Relaxed structures: Fm-3m HfO2(110) on I4/m XeIF7(112)

4 cells of HfO2(110) on 1 of XeIF7(112), with [1-10] along [11-1]; the film is strained by +4.3% and +4.1% in the plane and −3.4% along its normal. The learned potential PET-MAD placed the film on the substrate, for up to three pairs of terminations. DFT then relaxed up to 6 Å on each side of the interface, with the rest of the substrate held and the rest of the film rigid, and the same atoms of each slab alone.

The interface (70 F, 44 Hf, 10 I, 88 O and 10 Xe atoms), relaxed in r2SCAN+rVV10:
222
Lattice="7.4328 0 0 0 10.4867 0 0 0 51.2" pbc="T T F"
F 1.576 4.207 6.566
F 1.447 6.77 7.308
F 0.592 9.487 7.343
F 2.874 10.424 7.329
F 4.295 6.958 7.366
F 1.099 1.565 7.791
F 5.06 4.382 7.979
I 2.294 5.216 8.029
Xe 5.624 2.54 8.562
Xe 5.676 7.718 8.623
F 0.582 4.982 8.721
I 1.592 10.43 8.678
F 2.571 3.578 8.989
F 6.205 0.669 9.106
F 2.502 8.8 9.124
F 2.984 0.909 9.573
F 2.547 6.135 9.691
F 7.069 8.531 9.866
F 0.595 1.85 10.917
F 4.578 9.553 10.978
F 4.397 4.325 11.147
F 6.644 5.252 11.222
F 5.043 1.629 11.466
F 4.884 6.88 11.659
F 1.389 9.742 11.687
I 5.953 0.005 11.923
Xe 1.92 2.622 12.248
Xe 1.92 7.865 12.248
I 5.325 5.243 12.557
F 2.463 5.979 12.793
F 6.378 8.869 12.834
F 6.219 3.626 12.992
F 4.644 0 13.235
F 6.857 0.939 13.315
F 6.698 6.182 13.473
F 3.25 3.392 13.584
F 4.288 7.095 14.627
F 0.841 4.304 14.738
F 0.681 9.548 14.897
F 2.895 0 14.976
F 1.319 6.861 15.219
F 1.16 1.618 15.378
F 5.075 4.508 15.418
I 2.214 5.243 15.654
Xe 5.619 2.622 15.964
Xe 5.619 7.865 15.964
I 1.591 0 16.274
F 6.162 0.736 16.51
F 2.644 3.626 16.55
F 2.485 8.869 16.709
F 0.91 5.243 16.952
F 3.123 6.182 17.031
F 2.964 0.939 17.19
F 6.949 8.635 17.301
F 0.554 1.852 18.344
F 4.539 9.548 18.454
F 4.38 4.304 18.613
F 6.593 5.243 18.692
F 5.018 1.618 18.936
F 4.859 6.861 19.094
F 1.341 9.751 19.135
I 5.912 0 19.37
Xe 1.892 2.65 19.673
Xe 1.926 7.894 19.73
I 5.28 5.231 19.988
F 2.509 6.07 20.332
F 6.35 8.869 20.289
F 6.196 3.634 20.42
F 4.601 0.006 20.678
F 6.855 0.905 20.755
F 3.218 3.416 20.964
F 6.638 6.162 20.969
F 4.463 7.646 22.43
Xe 5.525 2.599 23.394
F 1.388 0.735 23.468
F 0.454 5.329 23.494
F 2.998 5.274 23.574
F 3.593 10.286 23.647
Xe 5.813 7.508 23.819
F 1.716 3.258 24.032
F 1.685 8.716 23.998
I 1.702 4.889 24.883
I 2.222 10.322 24.892
F 3.231 1.53 25.319
F 7.309 7.307 25.358
F 3.167 6.683 25.644
F 0.059 3.846 25.717
F 3.673 9.196 25.74
F 0.277 1.11 25.761
F 3.179 4.03 25.868
O 5.365 0.901 27.149
O 5.464 6.145 27.183
Hf 7.045 2.278 27.251
O 5.28 3.344 27.253
O 1.161 5.629 27.302
Hf 3.814 7.57 27.323
O 5.621 8.598 27.264
O 2.347 0.357 27.359
Hf 3.548 2.128 27.47
Hf 7.297 7.306 27.532
O 1.74 8.224 27.478
O 1.61 2.861 27.643
Hf 5.312 4.829 28.715
Hf 5.518 10.104 28.705
O 7.324 0.96 28.823
O 3.521 6.275 28.85
Hf 1.562 4.545 28.948
Hf 1.769 9.787 28.949
O 3.73 8.922 29.038
O 3.517 3.648 29.079
O 7.076 3.618 29.067
O 7.311 8.818 29.12
O 3.896 1.069 29.178
O 7.036 6.198 29.211
O 5.753 0.112 30.681
O 1.723 0.543 30.699
Hf 7.253 1.958 30.732
O 5.087 5.356 30.684
O 1.719 5.779 30.715
Hf 3.412 2.132 30.83
O 1.61 3.143 30.78
Hf 3.587 7.195 30.759
Hf 7.43 7.366 30.838
O 1.8 8.387 30.773
O 5.392 2.674 30.97
O 5.452 7.905 30.953
O 3.566 0.787 32.518
O 7.282 0.787 32.518
O 3.566 3.451 32.519
O 7.282 3.451 32.519
Hf 1.708 4.741 32.519
Hf 5.425 4.741 32.519
O 3.566 6.03 32.518
O 7.282 6.03 32.518
O 3.566 8.695 32.519
O 7.282 8.695 32.519
Hf 1.708 9.984 32.519
Hf 5.425 9.984 32.519
O 1.708 0.83 34.239
O 5.424 0.83 34.239
Hf 3.566 2.119 34.239
Hf 7.283 2.119 34.239
O 1.708 3.408 34.238
O 5.424 3.408 34.238
O 1.708 6.073 34.239
O 5.424 6.073 34.239
Hf 3.566 7.362 34.239
Hf 7.283 7.362 34.239
O 1.708 8.652 34.238
O 5.424 8.652 34.238
O 3.566 0.787 35.959
O 7.282 0.787 35.959
O 3.566 3.451 35.959
O 7.282 3.451 35.959
Hf 1.708 4.741 35.959
Hf 5.425 4.741 35.959
O 3.566 6.03 35.959
O 7.282 6.03 35.959
O 3.566 8.695 35.959
O 7.282 8.695 35.959
Hf 1.708 9.984 35.959
Hf 5.425 9.984 35.959
O 1.708 0.83 37.679
O 5.424 0.83 37.679
Hf 3.566 2.119 37.679
Hf 7.283 2.119 37.679
O 1.708 3.408 37.679
O 5.424 3.408 37.679
O 1.708 6.073 37.679
O 5.424 6.073 37.679
Hf 3.566 7.362 37.679
Hf 7.283 7.362 37.679
O 1.708 8.652 37.679
O 5.424 8.652 37.679
O 3.566 0.787 39.399
O 7.282 0.787 39.399
O 3.566 3.451 39.399
O 7.282 3.451 39.399
Hf 1.708 4.741 39.399
Hf 5.425 4.741 39.399
O 3.566 6.03 39.399
O 7.282 6.03 39.399
O 3.566 8.695 39.399
O 7.282 8.695 39.399
Hf 1.708 9.984 39.399
Hf 5.425 9.984 39.399
Hf 3.565 2.119 41.041
Hf 7.281 2.119 41.041
Hf 3.565 7.363 41.041
Hf 7.281 7.363 41.041
O 1.71 0.839 41.118
O 5.426 0.839 41.118
O 1.709 3.406 41.118
O 5.426 3.406 41.118
O 1.71 6.083 41.118
O 5.426 6.083 41.118
O 1.709 8.649 41.118
O 5.426 8.649 41.118
O 3.568 0.77 42.843
O 7.285 0.77 42.843
O 3.568 3.455 42.841
O 7.284 3.455 42.841
O 3.568 6.014 42.843
O 7.285 6.014 42.843
O 3.568 8.698 42.841
O 7.284 8.698 42.841
Hf 1.712 4.741 43.027
Hf 5.428 4.741 43.027
Hf 1.712 9.985 43.027
Hf 5.428 9.985 43.027
Hf 3.567 2.118 44.337
Hf 7.284 2.118 44.337
Hf 3.567 7.361 44.337
Hf 7.284 7.361 44.337
O 1.71 0.901 44.586
O 5.427 0.901 44.586
O 1.71 3.348 44.585
O 5.426 3.348 44.585
O 1.71 6.144 44.586
O 5.427 6.144 44.586
O 1.71 8.591 44.585
O 5.426 8.591 44.585

The strained slab of Fm-3m HfO2(110) alone (44 Hf and 88 O atoms), relaxed in r2SCAN+rVV10:
132
Lattice="7.4328 0 0 0 10.4867 0 0 0 30.72" pbc="T T F"
O 1.73 3.143 6.628
O 1.652 8.384 6.634
O 1.541 0.676 6.698
O 1.839 5.919 6.698
O 5.264 1.148 6.854
O 6.051 3.663 6.869
O 5.543 6.39 6.857
O 4.767 8.907 6.859
Hf 3.29 1.724 7.003
Hf 0.087 6.96 7.005
Hf 7.271 2.051 7.073
Hf 3.539 7.301 7.075
Hf 1.867 4.464 8.207
Hf 1.508 9.709 8.208
O 3.606 3.102 8.398
Hf 5.521 4.79 8.397
O 7.211 8.335 8.4
Hf 5.277 10.032 8.396
O 7.164 0.491 8.505
O 3.639 5.747 8.514
O 3.329 0.438 8.559
O 0.046 5.669 8.556
O 0.259 3.047 8.717
O 3.139 8.311 8.718
O 5.483 3.689 10.206
O 2.068 4.033 10.215
O 5.339 8.932 10.207
O 1.314 9.277 10.214
O 5.313 1.08 10.268
O 5.5 6.322 10.267
Hf 7.112 2.074 10.404
Hf 3.452 2.217 10.372
Hf 3.701 7.316 10.401
Hf 7.359 7.462 10.373
O 1.646 1.422 10.507
O 1.734 6.668 10.501
O 3.549 0.766 12.042
O 7.266 0.766 12.042
O 3.549 3.43 12.043
O 7.266 3.43 12.043
Hf 1.692 4.72 12.043
Hf 5.408 4.72 12.043
O 3.549 6.009 12.042
O 7.266 6.009 12.042
O 3.549 8.674 12.043
O 7.266 8.674 12.043
Hf 1.692 9.963 12.043
Hf 5.408 9.963 12.043
O 1.691 0.808 13.763
O 5.407 0.808 13.763
Hf 3.55 2.098 13.763
Hf 7.266 2.098 13.763
O 1.691 3.387 13.762
O 5.407 3.387 13.762
O 1.691 6.052 13.763
O 5.407 6.052 13.763
Hf 3.55 7.341 13.763
Hf 7.266 7.341 13.763
O 1.691 8.631 13.762
O 5.407 8.631 13.762
O 3.549 0.766 15.483
O 7.266 0.766 15.483
O 3.549 3.43 15.483
O 7.266 3.43 15.483
Hf 1.692 4.72 15.483
Hf 5.408 4.72 15.483
O 3.549 6.009 15.483
O 7.266 6.009 15.483
O 3.549 8.674 15.483
O 7.266 8.674 15.483
Hf 1.692 9.963 15.483
Hf 5.408 9.963 15.483
O 1.691 0.808 17.203
O 5.407 0.808 17.203
Hf 3.55 2.098 17.203
Hf 7.266 2.098 17.203
O 1.691 3.387 17.203
O 5.407 3.387 17.203
O 1.691 6.052 17.203
O 5.407 6.052 17.203
Hf 3.55 7.341 17.203
Hf 7.266 7.341 17.203
O 1.691 8.631 17.203
O 5.407 8.631 17.203
O 3.549 0.766 18.923
O 7.266 0.766 18.923
O 3.549 3.43 18.923
O 7.266 3.43 18.923
Hf 1.692 4.72 18.923
Hf 5.408 4.72 18.923
O 3.549 6.009 18.923
O 7.266 6.009 18.923
O 3.549 8.674 18.923
O 7.266 8.674 18.923
Hf 1.692 9.963 18.923
Hf 5.408 9.963 18.923
O 1.693 0.818 20.642
O 5.409 0.818 20.642
Hf 3.548 2.098 20.565
Hf 7.264 2.098 20.565
O 1.692 3.385 20.642
O 5.409 3.385 20.642
O 1.693 6.062 20.642
O 5.409 6.062 20.642
Hf 3.548 7.341 20.565
Hf 7.264 7.341 20.565
O 1.692 8.628 20.642
O 5.409 8.628 20.642
O 3.552 0.749 22.367
O 7.268 0.749 22.367
O 3.551 3.434 22.365
O 7.268 3.434 22.365
O 3.552 5.992 22.367
O 7.268 5.992 22.367
O 3.551 8.677 22.365
O 7.268 8.677 22.365
Hf 1.695 4.72 22.551
Hf 5.411 4.72 22.551
Hf 1.695 9.964 22.551
Hf 5.411 9.964 22.551
Hf 3.551 2.097 23.861
Hf 7.267 2.097 23.861
Hf 3.551 7.34 23.861
Hf 7.267 7.34 23.861
O 1.694 0.879 24.11
O 5.41 0.879 24.11
O 1.693 3.326 24.11
O 5.409 3.326 24.11
O 1.694 6.123 24.11
O 5.41 6.123 24.11
O 1.693 8.57 24.11
O 5.409 8.57 24.11
